Relaxed surfaces of Co2MnSn (Fm-3m)

Miller indices refer to the conventional cell with roughly a = 6.0 Å. A slab's termination, or an adsorbate's site, needn't be the most stable one. Unless it was free, the lattice is the bulk crystal's, which may come from another functional.

A (110) slab (10 Co, 5 Mn and 5 Sn atoms, net moment 30.2 μB), relaxed in r2SCAN:
20
Lattice="4.2078 0 0 0 5.9507 0 0 0 22.6956" pbc="T T F"
Sn 0 2.975 7.021
Co 2.104 1.457 7.098
Co 2.104 4.494 7.098
Mn 0 0 7.246
Co 0 1.516 9.219
Mn 2.104 2.975 9.219
Co 0 4.434 9.219
Sn 2.104 0 9.262
Mn 0 0 11.348
Co 2.104 1.496 11.348
Sn 0 2.975 11.348
Co 2.104 4.455 11.348
Sn 2.104 0 13.434
Co 0 1.516 13.476
Mn 2.104 2.975 13.476
Co 0 4.434 13.476
Mn 0 0 15.449
Co 2.104 1.457 15.598
Co 2.104 4.494 15.598
Sn 0 2.975 15.675

A (311) slab (24 Co, 12 Mn and 12 Sn atoms, net moment 75.5 μB), relaxed in r2SCAN:
48
Lattice="7.2881 0 0 2.4294 8.0573 0 0 0 25.0452" pbc="T T F"
Sn 2.695 3.582 6.952
Co 3.482 7.744 7.591
Co 7.629 4.301 7.707
Mn 3.546 1.092 8.08
Mn 4.833 5.168 8.079
Co 1.24 1.955 8.413
Co 2.4 5.732 8.424
Sn 6.057 2.487 8.805
Sn 7.315 6.672 8.808
Co 4.849 7.329 9.33
Co 3.675 3.288 9.371
Mn 7.265 0.002 9.807
Mn 1.263 4.02 9.954
Co 6.102 4.753 10.216
Co 4.834 0.743 10.25
Sn 2.397 1.486 10.735
Sn 3.642 5.485 10.749
Co 7.255 2.198 11.147
Co 8.491 6.238 11.15
Mn 4.876 2.938 11.617
Mn 6.083 6.943 11.609
Co 2.442 3.661 12.122
Co 3.643 7.69 12.055
Sn 6.073 0.364 12.522
Sn 7.288 4.397 12.524
Co 3.631 1.1 12.924
Co 4.86 5.129 12.99
Mn 1.197 1.823 13.428
Mn 2.42 5.875 13.436
Co 6.106 2.563 13.898
Co 7.3 6.58 13.895
Sn 3.677 3.275 14.31
Sn 4.86 7.334 14.297
Co 7.26 0.008 14.829
Co 1.239 4.018 14.795
Mn 4.81 0.741 15.091
Mn 6.097 4.759 15.238
Co 2.399 1.473 15.674
Co 3.654 5.489 15.716
Sn 7.304 2.274 16.24
Sn 8.476 6.146 16.237
Co 4.833 2.807 16.633
Co 6.103 7.086 16.621
Mn 2.528 3.67 16.965
Mn 3.67 7.65 16.966
Co 5.733 0.46 17.338
Co 5.021 5.074 17.454
Sn 3.379 1.18 18.093

A (331) slab (32 Co, 16 Mn and 16 Sn atoms, net moment 95.5 μB), relaxed in r2SCAN:
64
Lattice="8.4156 0 0 2.1039 9.1707 0 0 0 25.2015" pbc="T T F"
Mn 2.095 9.034 7.293
Sn 6.31 6.06 7.613
Sn 2.111 6.204 7.688
Co 4.301 7.636 7.651
Co 8.335 7.609 7.663
Co 4.188 4.788 8.183
Co 8.438 4.788 8.184
Mn 2.095 3.413 8.616
Mn 6.322 3.411 8.593
Co 4.205 1.999 8.807
Co 8.416 1.973 8.828
Sn 2.113 0.534 9.127
Sn 6.299 0.532 9.107
Co 6.313 8.147 9.274
Co 2.103 8.153 9.538
Mn 4.203 6.727 9.903
Mn 8.424 6.719 9.905
Co 2.105 5.331 10.209
Co 6.314 5.322 10.189
Sn 4.207 3.874 10.585
Sn 8.418 3.872 10.59
Co 2.104 2.395 10.918
Co 6.313 2.4 10.884
Mn 8.419 0.95 11.225
Mn 4.205 0.956 11.2
Co 8.421 8.7 11.538
Co 4.203 8.707 11.558
Sn 2.105 7.246 11.94
Sn 6.311 7.272 11.862
Co 4.219 5.813 12.274
Co 8.405 5.809 12.27
Mn 2.106 4.342 12.605
Mn 6.31 4.346 12.597
Co 4.197 2.875 12.928
Co 8.426 2.879 12.931
Sn 2.105 1.416 13.339
Sn 6.31 1.442 13.262
Co 6.317 9.152 13.643
Co 10.514 9.159 13.663
Mn 4.211 7.732 14.001
Mn 8.412 7.738 13.977
Co 2.103 6.288 14.317
Co 6.312 6.293 14.283
Sn 4.209 4.814 14.616
Sn 8.413 4.816 14.611
Co 2.102 3.366 15.012
Co 6.311 3.357 14.992
Mn 4.213 1.961 15.299
Mn 8.407 1.969 15.297
Co 6.312 0.535 15.664
Co 2.102 0.541 15.927
Sn 2.117 8.156 16.095
Sn 6.303 8.154 16.075
Co 4.211 6.689 16.395
Co 8.416 6.715 16.374
Mn 2.093 5.277 16.609
Mn 6.32 5.275 16.586
Co 4.227 3.9 17.018
Co 8.394 3.9 17.017
Co 8.496 1.079 17.539
Sn 6.305 2.484 17.513
Co 4.115 1.052 17.55
Sn 2.106 2.628 17.588
Mn 8.424 8.825 17.908

A (210) slab (32 Co, 16 Mn and 16 Sn atoms, net moment 98.7 μB), relaxed in r2SCAN:
64
Lattice="5.9507 0 0 0 13.3062 0 0 0 24.9249" pbc="T T F"
Sn 2.975 0.058 7.082
Mn 0 13.284 7.232
Co 1.506 11.315 7.779
Co 4.445 11.315 7.779
Co 1.238 5.045 7.874
Co 4.712 5.045 7.874
Sn 0 2.737 8.33
Sn 2.975 9.202 8.336
Mn 2.975 2.722 8.525
Mn 0 9.349 8.504
Co 1.367 7.207 8.996
Co 4.583 7.207 8.996
Co 1.485 0.727 9.094
Co 4.466 0.727 9.094
Sn 2.975 5.33 9.836
Sn 0 11.994 9.803
Mn 2.975 11.993 9.771
Mn 0 5.32 9.989
Co 1.511 9.969 10.396
Co 4.44 9.969 10.396
Co 1.469 3.327 10.469
Co 4.482 3.327 10.469
Mn 0 1.347 11.118
Sn 2.975 1.329 11.138
Sn 0 7.975 11.094
Mn 2.975 7.964 11.062
Co 1.487 12.649 11.791
Co 4.464 12.649 11.791
Co 1.498 5.999 11.855
Co 4.453 5.999 11.855
Mn 0 10.643 12.427
Sn 2.975 10.649 12.407
Sn 0 3.988 12.518
Mn 2.975 3.994 12.498
Co 1.489 1.988 13.134
Co 4.462 1.988 13.134
Co 1.477 8.638 13.07
Co 4.473 8.638 13.07
Sn 0 0.002 13.786
Sn 2.975 6.662 13.831
Mn 2.975 13.29 13.807
Mn 0 6.673 13.863
Co 1.465 4.668 14.529
Co 4.486 4.668 14.529
Co 1.507 11.31 14.456
Co 4.444 11.31 14.456
Mn 2.975 9.317 14.936
Sn 2.975 2.643 15.122
Sn 0 9.306 15.089
Mn 0 2.643 15.154
Co 1.491 0.603 15.831
Co 4.46 0.603 15.831
Co 1.608 7.43 15.929
Co 4.343 7.43 15.929
Mn 2.975 5.288 16.421
Mn 0 11.915 16.4
Sn 0 5.435 16.589
Sn 2.975 11.9 16.595
Co 1.469 3.321 17.146
Co 4.481 3.321 17.146
Co 1.737 9.591 17.051
Co 4.214 9.591 17.051
Mn 2.975 1.353 17.693
Sn 0 1.272 17.843
